Relaxed crystal structures

BaSr3Bi2O (I4mm), relaxed in r2SCAN+rVV10:
{"group": "I4mm", "cell": {"a": 5.041, "c": 17.998}, "sites": [["Ba", "2a", 0, 0, 0], ["Sr", "2a", 0, 0, 0.3348], ["Sr", "4b", 0, 0.5, 0.1771], ["Bi", "2a", 0, 0, 0.5395], ["Bi", "2a", 0, 0, 0.8096], ["O", "2a", 0, 0, 0.192]]}

Sr4BiNTe (I4mm), relaxed in r2SCAN+rVV10:
{"group": "I4mm", "cell": {"a": 5.079, "c": 17.066}, "sites": [["Sr", "2a", 0, 0, 0], ["Sr", "2a", 0, 0, 0.3192], ["Sr", "4b", 0, 0.5, 0.1602], ["Bi", "2a", 0, 0, 0.8001], ["N", "2a", 0, 0, 0.1458], ["Te", "2a", 0, 0, 0.5169]]}

Sr8P5I (I-4), relaxed in r2SCAN+rVV10:
{"group": "I-4", "cell": {"a": 9.395, "c": 9.275}, "sites": [["Sr", "8g", 0.0657, 0.306, 0.9302], ["Sr", "8g", 0.0784, 0.1622, 0.3114], ["P", "2a", 0, 0, 0], ["P", "8g", 0.1348, 0.2461, 0.6214], ["I", "2c", 0, 0.5, 0.25]]}

Sr4BiAsO (I4mm), relaxed in r2SCAN+rVV10:
{"group": "I4mm", "cell": {"a": 4.891, "c": 17.265}, "sites": [["Sr", "2a", 0, 0, 0], ["Sr", "2a", 0, 0, 0.3515], ["Sr", "4b", 0, 0.5, 0.1586], ["Bi", "2a", 0, 0, 0.8037], ["As", "2a", 0, 0, 0.5317], ["O", "2a", 0, 0, 0.143]]}

Sr4BiNTe (P4/nmm), relaxed in r2SCAN+rVV10:
{"group": "P4/nmm", "origin": 2, "cell": {"a": 5.045, "c": 17.359}, "sites": [["Sr", "4f", 0.75, 0.25, 0.251], ["Sr", "2c", 0.25, 0.25, 0.0922], ["Sr", "2c", 0.25, 0.25, 0.4175], ["N", "2c", 0.25, 0.25, 0.2306], ["Te", "2c", 0.25, 0.25, 0.8953], ["Bi", "2c", 0.25, 0.25, 0.6121]]}
